Relaxed surfaces of NiIn (C2/m)

Miller indices refer to the conventional cell with roughly a = 12.3 Å, b = 4.2 Å, c = 5.2 Å, beta = 102.0°. A slab's termination, or an adsorbate's site, needn't be the most stable one. Unless it was free, the lattice is the bulk crystal's, which may come from another functional.

A (510) slab (16 In and 16 Ni atoms), relaxed in RPBE:
32
Lattice="5.2883 0 0 -1.4317 12.4144 0 0 0 21.2443" pbc="T T F"
In -0.078 3.704 7.156
In 2.366 6.061 7.181
In 3.831 8.681 7.404
Ni 1.173 1.299 7.489
In 1.168 11.428 7.533
Ni 3.908 1.329 7.581
Ni -0.213 6.28 7.642
Ni 1.17 8.663 7.604
In 3.853 12.237 9.3
In 2.424 2.454 9.398
Ni -0.195 9.883 9.361
Ni 2.463 9.894 9.393
Ni 1.155 4.905 9.547
Ni -0.195 2.48 9.598
In 3.818 5.143 9.829
In 1.077 7.523 9.92
In 3.773 8.572 11.324
In 1.032 10.953 11.415
Ni 1.188 1.201 11.646
Ni 3.695 11.191 11.697
In 3.858 1.228 11.846
In 0.996 3.859 11.945
Ni -0.243 6.213 11.884
Ni 2.387 6.201 11.851
Ni 3.68 7.433 13.64
Ni -0.225 9.816 13.602
Ni 2.373 2.352 13.663
In 3.682 4.668 13.711
Ni -0.18 2.383 13.755
In 1.018 7.415 13.84
In 2.484 10.035 14.064
In -0.36 12.392 14.088

A (510) slab with H added as an adsorbate (1 H, 32 In and 32 Ni atoms), relaxed in RPBE with the first 32 atoms held:
65
Lattice="10.5766 0 0 -1.4317 12.4144 0 0 0 21.2443" pbc="T T F"
In -0.078 3.704 5.906
In 5.21 3.704 5.906
In 2.366 6.061 5.931
In 7.655 6.061 5.931
Ni 1.173 1.299 6.239
Ni 6.461 1.299 6.239
In 3.831 8.681 6.154
In 9.12 8.681 6.154
Ni 3.908 1.329 6.331
Ni 9.197 1.329 6.331
In 1.168 11.428 6.283
In 6.456 11.428 6.283
Ni -0.213 6.28 6.392
Ni 5.075 6.28 6.392
Ni 1.17 8.663 6.354
Ni 6.458 8.663 6.354
In 3.853 12.237 8.05
In 9.142 12.237 8.05
In 2.424 2.454 8.148
In 7.712 2.454 8.148
Ni -0.195 9.883 8.111
Ni 2.463 9.894 8.143
Ni 5.093 9.883 8.111
Ni 7.751 9.894 8.143
Ni -0.195 2.48 8.348
Ni 5.093 2.48 8.348
Ni 1.155 4.905 8.297
Ni 6.443 4.905 8.297
In 3.818 5.143 8.579
In 9.106 5.143 8.579
In 1.077 7.523 8.67
In 6.365 7.523 8.67
In 3.777 8.573 10.073
In 9.063 8.572 10.076
In 1.03 10.951 10.169
In 6.321 10.955 10.164
Ni 1.194 1.202 10.407
Ni 6.475 1.196 10.405
Ni 3.696 11.19 10.447
Ni 8.982 11.19 10.443
In 3.856 1.222 10.561
In 9.15 1.231 10.593
Ni -0.239 6.204 10.631
Ni 2.384 6.209 10.594
Ni 5.055 6.215 10.627
Ni 7.675 6.196 10.598
In 1.031 3.849 10.706
In 6.266 3.849 10.702
Ni 7.653 2.356 12.402
In 3.68 4.692 12.426
In 8.976 4.657 12.44
Ni 3.682 7.441 12.389
Ni 8.969 7.424 12.384
Ni -0.224 9.812 12.357
Ni 5.067 9.81 12.355
Ni 2.435 2.302 12.481
Ni 5.077 2.328 12.542
Ni -0.16 2.382 12.493
In 1.016 7.416 12.587
In 6.313 7.416 12.589
In 2.486 10.03 12.808
In 7.774 10.037 12.813
In -0.369 12.381 12.839
In 4.948 12.377 12.843
H 3.744 1.936 13.393

A (510) slab with H added as an adsorbate (1 H, 32 In and 32 Ni atoms), relaxed in RPBE with the first 32 atoms held:
65
Lattice="10.5766 0 0 -1.4317 12.4144 0 0 0 21.2443" pbc="T T F"
In -0.078 3.704 5.906
In 5.21 3.704 5.906
In 2.366 6.061 5.931
In 7.655 6.061 5.931
Ni 1.173 1.299 6.239
Ni 6.461 1.299 6.239
In 3.831 8.681 6.154
In 9.12 8.681 6.154
Ni 3.908 1.329 6.331
Ni 9.197 1.329 6.331
In 1.168 11.428 6.283
In 6.456 11.428 6.283
Ni -0.213 6.28 6.392
Ni 5.075 6.28 6.392
Ni 1.17 8.663 6.354
Ni 6.458 8.663 6.354
In 3.853 12.237 8.05
In 9.142 12.237 8.05
In 2.424 2.454 8.148
In 7.712 2.454 8.148
Ni -0.195 9.883 8.111
Ni 2.463 9.894 8.143
Ni 5.093 9.883 8.111
Ni 7.751 9.894 8.143
Ni -0.195 2.48 8.348
Ni 5.093 2.48 8.348
Ni 1.155 4.905 8.297
Ni 6.443 4.905 8.297
In 3.818 5.143 8.579
In 9.106 5.143 8.579
In 1.077 7.523 8.67
In 6.365 7.523 8.67
In 3.764 8.58 10.094
In 9.069 8.577 10.076
In 1.009 11.002 10.12
In 6.297 10.928 10.197
Ni 1.19 1.209 10.4
Ni 6.478 1.199 10.402
Ni 3.68 11.192 10.453
Ni 8.962 11.188 10.452
In 3.863 1.247 10.601
In 9.142 1.219 10.59
Ni -0.222 6.216 10.635
Ni 2.412 6.218 10.624
Ni 5.059 6.207 10.619
Ni 7.701 6.193 10.582
In 1.013 3.868 10.697
In 6.297 3.854 10.696
Ni -0.246 9.848 12.347
Ni 7.673 2.346 12.416
Ni 2.374 2.362 12.421
Ni 3.744 7.441 12.428
Ni 8.996 7.435 12.389
Ni -0.185 2.392 12.496
Ni 5.118 2.387 12.513
In 3.699 4.671 12.464
In 8.984 4.671 12.459
Ni 4.975 9.763 12.475
In 6.37 7.377 12.551
In 1.057 7.488 12.562
In 1.015 0.003 12.839
In 7.755 10.035 12.845
In 2.386 10.259 12.798
In 4.942 12.385 12.848
H 4.225 8.628 13.457

A (100) slab (8 In and 8 Ni atoms), relaxed in RPBE with the first 8 atoms held:
16
Lattice="4.3032 0 0 0 5.2883 0 0 0 25.4357" pbc="T T F"
In 0 3.773 5.975
Ni 0 1.22 6.562
Ni 2.152 2.593 7.399
In 2.152 5.265 7.525
In 0 2.526 8.987
Ni 2.152 1.212 9.848
Ni 2.152 3.857 9.848
In 0 5.225 10.82
In 2.152 2.419 12.124
Ni 2.152 5.083 12.38
Ni 0 1.175 13.523
In 0 3.847 13.757
In 2.152 0.954 15.065
Ni 0 2.333 15.93
Ni 0 5.019 16.066
In 2.152 3.62 16.783

A (100) slab with H added as an adsorbate (1 H, 16 In and 16 Ni atoms), relaxed in RPBE with the first 16 atoms held:
33
Lattice="4.3032 5.2883 0 -4.3032 5.2883 0 0 0 25.4357" pbc="T T F"
In 0 3.773 5.975
In 0 9.061 5.975
Ni 0 1.22 6.562
Ni 0 6.508 6.562
Ni -2.152 7.881 7.399
Ni 2.152 7.881 7.399
In -2.152 5.265 7.525
In 2.152 5.265 7.525
In 0 2.526 8.987
In 0 7.815 8.987
Ni -2.152 3.857 9.848
Ni 2.152 3.857 9.848
Ni -2.152 6.501 9.848
Ni 2.152 6.501 9.848
In 0 5.225 10.82
In 0 10.513 10.82
In -2.121 7.73 12.121
In 2.121 7.73 12.121
Ni -2.146 5.096 12.386
Ni 2.146 5.096 12.386
Ni 0 1.175 13.419
Ni 0 6.447 13.535
In 0 3.795 13.819
In 0 9.166 13.834
In -2.183 6.205 15.036
In 2.183 6.205 15.036
Ni -0.001 7.59 15.918
Ni 0 2.246 16.082
Ni -0.001 5.027 16.073
Ni 0 10.28 16.274
In -2.142 3.572 16.835
In 2.141 3.572 16.836
H 0.002 1.065 17.198

A (100) slab with H added as an adsorbate (1 H, 16 In and 16 Ni atoms), relaxed in RPBE with the first 16 atoms held:
33
Lattice="4.3032 5.2883 0 -4.3032 5.2883 0 0 0 25.4357" pbc="T T F"
In -2.152 3.615 6.135
In 2.152 3.615 6.135
Ni 0 5.017 6.855
Ni 0 10.305 6.855
Ni 0 2.327 6.989
Ni 0 7.616 6.989
In -2.152 6.239 7.866
In 2.152 6.239 7.866
In 0 3.84 9.16
In 0 9.129 9.16
Ni 0 1.173 9.391
Ni 0 6.462 9.391
Ni -2.152 5.108 10.59
Ni 2.152 5.108 10.59
In -2.152 7.73 10.82
In 2.152 7.73 10.82
In 0.007 5.238 12.111
In -0.007 10.53 12.111
Ni -2.156 3.875 13.079
Ni 2.157 3.894 13.14
Ni -2.152 6.503 13.068
Ni 2.152 6.497 13.118
In 0.012 2.547 13.964
In -0.007 7.82 13.966
In -2.147 5.286 15.342
In 2.209 5.303 15.488
Ni 2.159 7.914 15.537
Ni -2.142 7.903 15.607
Ni 0.079 1.317 16.437
Ni 0.025 6.527 16.389
H 1.503 1.967 16.958
In -0.095 3.882 16.997
In 0.074 9.093 16.971

A (100) slab with H added as an adsorbate (1 H, 16 In and 16 Ni atoms), relaxed in RPBE with the first 16 atoms held:
33
Lattice="4.3032 5.2883 0 -4.3032 5.2883 0 0 0 25.4357" pbc="T T F"
In -2.152 3.615 6.135
In 2.152 3.615 6.135
Ni 0 5.017 6.855
Ni 0 10.305 6.855
Ni 0 2.327 6.989
Ni 0 7.616 6.989
In -2.152 6.239 7.866
In 2.152 6.239 7.866
In 0 3.84 9.16
In 0 9.129 9.16
Ni 0 1.173 9.391
Ni 0 6.462 9.391
Ni -2.152 5.108 10.59
Ni 2.152 5.108 10.59
In -2.152 7.73 10.82
In 2.152 7.73 10.82
In -0.01 5.236 12.116
In 0.01 10.524 12.116
Ni 2.152 3.863 13.066
Ni -2.152 6.489 13.12
Ni 2.152 6.509 13.056
Ni -2.152 3.896 13.175
In 0 2.526 13.982
In 0 7.814 13.982
In 2.152 5.278 15.292
In -2.152 5.358 15.54
Ni 2.152 2.647 15.575
Ni -2.152 2.653 15.599
Ni -0.129 1.3 16.461
Ni 0.129 6.589 16.461
H 2.152 7.108 16.926
In 0.085 3.871 16.979
In -0.085 9.16 16.979
